Relaxed point defects in Y2MoO6 (C2/c)

Each is one defect in a periodic cell, named by the atoms that it adds and removes. Nearby atoms may have rearranged, and its site needn't be the most stable one. Unless it was free, the lattice is the bulk crystal's, which may come from another functional.

One interstitial N atom (Mo8NO48Y16, charge +2, atomic moments summing to 0.8 μB), loosely relaxed in r2SCAN:
73
Lattice="6.4956 5.5154 5.0863 -6.4956 5.5154 -5.0863 -3.3945 0 10.1542" pbc="T T T"
Y -4.314 4.381 -3.077
O -5.861 5.41 -2.011
O -3.198 6.077 -1.853
O -3.401 3.245 -1.207
O -1.432 7.908 -0.755
Y -5.182 6.839 -0.551
O -1.087 2.593 -0.432
O -1.368 5.107 0.038
Mo -2.666 3.903 0.324
O -6.795 5.727 0.438
O -4.048 4.968 0.763
O 0.586 8.662 0.754
Y -0.424 1.162 1.27
Y -0.422 6.712 1.27
N -0.425 9.454 1.267
O -3.895 7.787 1.442
O -1.431 8.662 1.786
O -2.348 3.068 1.894
Y -6.127 4.217 1.957
Mo 1.821 3.901 2.214
O 0.524 5.107 2.501
O -2.116 5.92 2.626
O -7.74 5.322 2.927
Mo -3.585 6.901 2.941
O 0.24 2.592 2.969
O -5.062 5.978 3.251
O 0.585 7.907 3.294
O 2.551 3.245 3.747
Y -1.222 4.001 3.833
O -5.097 3.182 3.913
Y -1.174 9.903 3.891
O -3.119 7.967 4.279
O 2.351 6.078 4.392
O 5.013 5.413 4.548
Y -7.005 6.828 4.456
O -2.728 2.655 4.687
Mo 0.907 7.061 4.82
O -3.097 5.236 5.037
O -0.385 5.839 5.069
Mo -4.357 3.979 5.359
O -8.536 5.708 5.469
Y 3.467 4.379 5.615
O -0.679 8.426 5.562
O -0.07 3.084 5.78
O -5.8 4.966 5.753
Y -2.122 1.192 6.345
Y -2.122 6.969 6.346
O 1.65 7.795 6.322
O -5.897 7.798 6.376
O -4.172 3.085 6.914
O 1.559 4.962 6.941
O -3.565 8.427 7.129
O 4.293 5.707 7.222
Mo 0.114 3.978 7.335
O -3.858 5.84 7.622
O -1.146 5.236 7.654
Mo -5.15 7.061 7.874
O -1.516 2.653 8.004
Y 2.763 6.827 8.236
O -1.125 7.969 8.411
O 0.85 3.183 8.784
Y -3.068 9.903 8.802
Y -3.019 4.003 8.859
O 0.819 5.979 9.44
Mo -0.656 6.904 9.75
O 3.497 5.321 9.765
O -2.124 5.922 10.066
Y 1.883 4.218 10.735
O -1.893 3.069 10.796
O -0.347 7.79 11.25
O -0.192 4.968 11.932
O 2.551 5.728 12.254
Y 0.938 6.841 13.242

One interstitial N atom (Mo20NO120Y40, charge -1), loosely relaxed in r2SCAN:
181
Lattice="9.8901 -5.5154 -5.0679 -4.7983 -5.5154 -10.1634 3.3945 11.0309 -10.1542" pbc="T T T"
O 6.27 0.195 -23.249
Y 4.691 1.282 -22.234
Y 7.214 -1.218 -21.598
O 3.469 3.276 -21.536
Y 9.744 1.268 -20.913
O 5.434 -0.23 -20.715
O 5.752 2.597 -20.725
Mo 4.16 3.967 -19.999
O 7.802 -2.614 -19.887
O 8.154 0.186 -19.92
Y 3.84 -1.292 -19.697
O 8.305 3.073 -19.624
O 2.705 4.944 -19.621
O 1.948 2.266 -19.082
Y 6.348 -4.025 -19.046
Y 6.378 1.174 -19.035
O 10.843 2.265 -19.042
O 1.87 -0.59 -18.452
Y 8.886 -1.292 -18.365
O 4.44 3.093 -18.448
Y 0.701 4.216 -18.392
O 4.891 -2.611 -18.183
O 4.581 0.206 -18.171
Mo 8.569 3.938 -18.057
O 7.28 5.156 -17.837
O 4.593 -5.181 -17.691
Mo 3.296 -3.977 -17.457
O 7.306 -0.192 -17.361
O -0.887 5.293 -17.385
O 6.993 2.587 -17.342
O 10.07 0.578 -17.207
Y 2.979 1.27 -17.165
O 7.437 -3.083 -17.07
O -0.758 2.419 -17.095
O 1.853 6.083 -17.093
Y 5.502 -7.028 -16.496
O 1.076 -2.268 -16.539
Y 5.518 -1.18 -16.49
O 1.76 3.258 -16.47
O 9.256 3.251 -16.516
Y 5.525 4.005 -16.497
O 3.555 -3.109 -15.9
O 0.992 0.575 -15.915
Y 8.046 1.25 -15.785
O 4.04 2.591 -15.668
O 4.039 -8.443 -15.643
O 3.701 -0.221 -15.64
O 11.913 5.301 -15.623
Mo 7.695 -3.983 -15.518
Mo -0.473 1.541 -15.541
O 6.406 -5.201 -15.302
O -1.737 0.321 -15.257
O 6.43 5.879 -15.32
O 3.739 -5.878 -15.158
O 3.765 5.159 -15.193
Mo 2.443 -7.079 -14.917
Mo 2.466 3.958 -14.941
O 6.079 -2.624 -14.815
O 6.398 0.207 -14.812
O 6.597 -7.967 -14.551
Y 2.122 -1.28 -14.618
O 8.841 -0.867 -14.561
O 6.57 3.106 -14.58
Y 10.298 4.238 -14.613
O 1.01 4.933 -14.574
O 0.997 -6.089 -14.537
O -1.595 -2.435 -14.55
N 9.881 0.095 -14.54
Y 4.668 -9.86 -13.961
Y 4.641 -4.04 -13.961
Y 4.642 1.198 -13.956
O 0.212 2.253 -14.012
Y 4.689 6.995 -13.97
O 8.299 -3.383 -13.925
O 0.904 -3.27 -13.913
O 8.921 2.475 -13.729
O 2.724 -7.948 -13.359
O 0.133 -0.576 -13.369
O 2.735 3.084 -13.382
O 8.316 5.025 -13.374
Y 7.092 -1.367 -13.234
O 11.373 2.896 -13.186
O 3.188 -2.604 -13.109
O 2.845 0.207 -13.092
O 3.237 8.436 -13.145
Mo 6.872 -7.083 -13
Mo -1.325 -1.548 -13.002
Mo 6.934 3.945 -13.01
O 5.574 -5.877 -12.757
O -2.624 -0.351 -12.754
O 5.619 5.138 -12.783
O 2.955 5.859 -12.682
O 2.896 -5.173 -12.617
Mo 1.602 -3.963 -12.382
O 11.301 0.461 -12.414
Mo 9.828 1.523 -12.432
Mo 1.641 7.054 -12.439
O 5.277 -8.445 -12.265
O -2.924 -2.924 -12.274
O 5.567 -0.206 -12.259
O 5.298 2.563 -12.278
O 8.405 0.483 -12.064
Y 1.269 1.316 -12.082
O 0.147 -4.938 -11.998
O 5.728 -3.106 -12.018
O 5.786 7.941 -12.041
O -0.64 -2.246 -11.463
Y 3.823 -7.023 -11.414
Y 3.782 -1.18 -11.41
O 0.095 3.344 -11.421
O 7.51 3.321 -11.405
Y 3.873 4.042 -11.44
Y 3.81 9.827 -11.425
O 8.2 -2.306 -11.314
O 1.885 7.929 -10.885
O 7.469 -4.963 -10.838
Y -1.851 -4.236 -10.771
O 1.873 -3.081 -10.83
O -0.712 0.6 -10.841
Y 6.352 1.28 -10.768
O 10.002 2.38 -10.847
O 7.538 6.124 -10.828
O 2.009 -0.184 -10.551
O 2.369 2.613 -10.569
Mo 6.029 -3.972 -10.456
Mo 6.073 7.089 -10.468
O 4.731 -5.171 -10.215
O 4.832 5.854 -10.226
O 2.063 -5.861 -10.087
O 2.331 5.137 -10.1
O 10.243 -0.376 -10.041
Mo 0.888 3.979 -9.886
O -3.432 -5.321 -9.764
Mo 8.94 -1.57 -9.82
O 4.428 -2.596 -9.732
O 4.758 0.212 -9.738
O 4.455 8.419 -9.747
Y 0.432 -1.276 -9.542
O 7.49 -0.574 -9.454
O 4.918 3.081 -9.471
Y 2.972 -4.018 -8.881
O -0.774 -3.275 -8.852
O 6.699 -3.288 -8.911
Y 2.974 1.196 -8.876
Y 2.973 6.968 -8.914
O 7.402 2.239 -8.823
O 6.632 -6.114 -8.285
O 9.193 -2.441 -8.261
O -1.558 -0.608 -8.315
O 0.967 3.147 -8.26
Y 5.495 -1.282 -8.224
O 9.363 -5.315 -8.009
O 1.51 -2.595 -8.048
O 1.176 0.214 -8.015
Mo 5.207 3.953 -7.918
O 3.945 5.17 -7.658
O 1.216 -5.168 -7.559
Mo -0.088 -3.973 -7.318
O 3.908 -0.207 -7.208
O 3.58 2.598 -7.188
Y 7.778 -4.245 -6.993
Y -0.406 1.299 -7.005
O 4.064 -3.084 -6.948
O 6.639 0.556 -6.916
O -2.322 -2.265 -6.406
Y 2.108 4.029 -6.352
O 6.555 -2.255 -6.291
Y 2.114 -1.188 -6.349
O 5.786 -4.938 -5.771
O 0.192 -3.091 -5.77
Y 4.647 1.284 -5.685
O 0.328 -0.204 -5.48
O 0.639 2.601 -5.481
Mo 4.335 -3.953 -5.388
O 2.749 -2.597 -4.665
O 3.061 0.203 -4.672
Y -1.26 -1.29 -4.473
O 5.038 -3.249 -3.86
Y 1.268 1.18 -3.805
Y 3.797 -1.289 -3.144
O 2.21 -0.21 -2.135

One interstitial N atom (Mo20NO120Y40, charge +1), loosely relaxed in r2SCAN:
181
Lattice="9.8901 -5.5154 -5.0679 -4.7983 -5.5154 -10.1634 3.3945 11.0309 -10.1542" pbc="T T T"
O 6.267 0.196 -23.247
Y 4.689 1.288 -22.235
Y 7.205 -1.182 -21.593
O 3.467 3.277 -21.53
Y 9.75 1.298 -20.922
O 5.418 -0.204 -20.708
O 5.755 2.607 -20.734
Mo 4.159 3.98 -20.001
O 7.831 -2.61 -19.928
O 8.155 0.217 -19.919
Y 3.834 -1.278 -19.702
O 8.305 3.093 -19.623
O 2.707 4.962 -19.62
Y 6.345 -4.02 -19.102
O 1.929 2.268 -19.093
Y 6.364 1.194 -19.05
O 10.805 2.253 -18.983
O 1.836 -0.56 -18.473
O 4.427 3.094 -18.455
Y 8.901 -1.274 -18.433
Y 0.7 4.238 -18.389
O 4.903 -2.594 -18.194
O 4.575 0.206 -18.165
Mo 8.576 3.971 -18.068
O 7.274 5.169 -17.835
O 4.603 -5.161 -17.71
Mo 3.319 -3.952 -17.452
O 7.305 -0.224 -17.365
O -0.884 5.315 -17.375
O 6.967 2.593 -17.345
O 7.451 -3.091 -17.205
Y 2.978 1.296 -17.171
O -0.737 2.416 -17.146
O 1.853 6.097 -17.078
O 10.012 0.627 -17.046
O 1.112 -2.255 -16.562
Y 5.513 -7.006 -16.488
Y 5.49 -1.157 -16.51
O 1.764 3.273 -16.462
O 9.245 3.273 -16.531
Y 5.512 4.027 -16.505
O 0.979 0.548 -15.963
O 3.634 -3.076 -15.892
Y 8.001 1.279 -15.853
O 4.055 2.603 -15.672
O 4.058 -8.424 -15.64
Mo 7.632 -3.838 -15.606
O 3.712 -0.192 -15.636
Mo -0.476 1.533 -15.599
O 11.916 5.31 -15.609
O 6.389 -5.104 -15.365
O -1.778 0.336 -15.338
O 6.433 5.857 -15.287
O 3.756 -5.858 -15.151
O 3.754 5.165 -15.156
Mo 2.462 -7.066 -14.91
Mo 2.454 3.963 -14.927
O 6.233 -2.608 -14.793
N 8.937 -2.284 -14.84
O 6.42 0.198 -14.79
O 6.621 -7.904 -14.555
O -1.568 -2.422 -14.559
Y 2.137 -1.297 -14.643
O 6.617 3.084 -14.552
Y 10.333 4.213 -14.619
O 1.013 -6.083 -14.521
O 9.016 -0.921 -14.508
O 1.012 4.951 -14.536
O 0.238 2.246 -14.091
Y 4.664 -9.841 -13.95
Y 4.634 1.218 -13.961
O 9.123 2.145 -13.954
Y 4.659 7.021 -13.954
Y 4.653 -4.033 -13.942
O 0.921 -3.249 -13.904
O 8.485 -3.123 -13.78
O 2.736 -7.945 -13.359
O 0.133 -0.543 -13.368
O 2.764 3.067 -13.383
O 8.352 4.922 -13.387
O 3.219 -2.589 -13.119
Y 7.078 -1.22 -13.132
O 2.86 0.187 -13.114
O 11.363 2.887 -13.091
O 3.205 8.437 -13.102
Mo 6.891 -7.045 -12.992
Mo -1.326 -1.546 -13.001
Mo 6.889 3.965 -13.005
O 5.587 -5.845 -12.763
O -2.597 -0.324 -12.769
O 5.594 5.185 -12.76
O 2.922 -5.154 -12.618
O 11.041 0.301 -12.62
O 2.892 5.869 -12.615
Mo 1.62 -3.953 -12.377
Mo 9.781 1.522 -12.376
Mo 1.589 7.074 -12.373
O 5.3 -8.414 -12.27
O -2.89 -2.892 -12.276
O 5.299 2.631 -12.274
O 5.515 -0.137 -12.23
Y 1.261 1.236 -12.203
O 0.163 -4.915 -11.988
O 5.763 -3.062 -12.014
O 8.297 0.565 -11.991
O 5.763 7.962 -12.005
O 0.428 3.418 -11.707
O 7.583 3.267 -11.476
Y 3.905 4.099 -11.478
Y 3.827 -7.01 -11.414
O -0.631 -2.186 -11.442
Y 3.759 -1.183 -11.387
Y 3.822 9.851 -11.412
O 8.23 -2.271 -11.279
O 7.488 -4.936 -10.824
Y -1.838 -4.213 -10.75
O 1.894 -3.057 -10.835
O 10.05 2.412 -10.822
O 7.48 6.097 -10.84
O 1.873 7.96 -10.827
O -0.709 0.801 -10.721
Y 6.313 1.331 -10.712
O 1.98 -0.167 -10.552
O 2.476 2.538 -10.579
Mo 6.032 7.084 -10.456
Mo 6.041 -3.948 -10.449
O 4.749 -5.153 -10.22
O 4.728 5.878 -10.225
O 2.066 -5.85 -10.088
O 10.243 -0.352 -10.08
O 2.031 5.156 -10.051
Mo 1.055 3.646 -10.002
O -3.427 -5.291 -9.753
Mo 8.938 -1.535 -9.789
O 4.44 -2.592 -9.72
O 4.754 0.198 -9.706
O 4.428 8.433 -9.728
Y 0.421 -1.267 -9.505
O 4.927 3.108 -9.493
O 7.489 -0.547 -9.421
Y 2.976 -4.016 -8.875
O 6.717 -3.272 -8.903
Y 2.947 7.004 -8.902
O -0.791 -3.24 -8.824
Y 2.986 1.12 -8.784
O 7.411 2.261 -8.817
O 6.637 -6.086 -8.289
O -1.573 -0.508 -8.311
O 1.151 2.949 -8.314
O 9.221 -2.418 -8.246
Y 5.512 -1.296 -8.2
O 9.373 -5.3 -7.986
O 1.509 -2.605 -8.039
O 1.188 0.152 -7.957
Mo 5.193 3.965 -7.922
O 3.879 5.151 -7.693
O 1.206 -5.165 -7.547
Mo -0.087 -3.959 -7.304
O 3.925 -0.222 -7.176
O 3.629 2.587 -7.176
Y 7.784 -4.233 -6.975
O 4.055 -3.088 -6.918
O 6.671 0.587 -6.891
Y -0.36 1.258 -6.91
O -2.298 -2.229 -6.399
Y 2.127 3.996 -6.355
O 6.565 -2.248 -6.276
Y 2.133 -1.227 -6.308
O 5.786 -4.947 -5.757
O 0.197 -3.088 -5.749
Y 4.673 1.28 -5.652
O 0.675 2.601 -5.466
Mo 4.336 -3.971 -5.367
O 0.354 -0.227 -5.423
O 3.081 0.201 -4.654
O 2.746 -2.61 -4.622
Y -1.261 -1.286 -4.435
O 5.034 -3.272 -3.838
Y 1.293 1.179 -3.778
Y 3.81 -1.283 -3.126
O 2.229 -0.191 -2.116
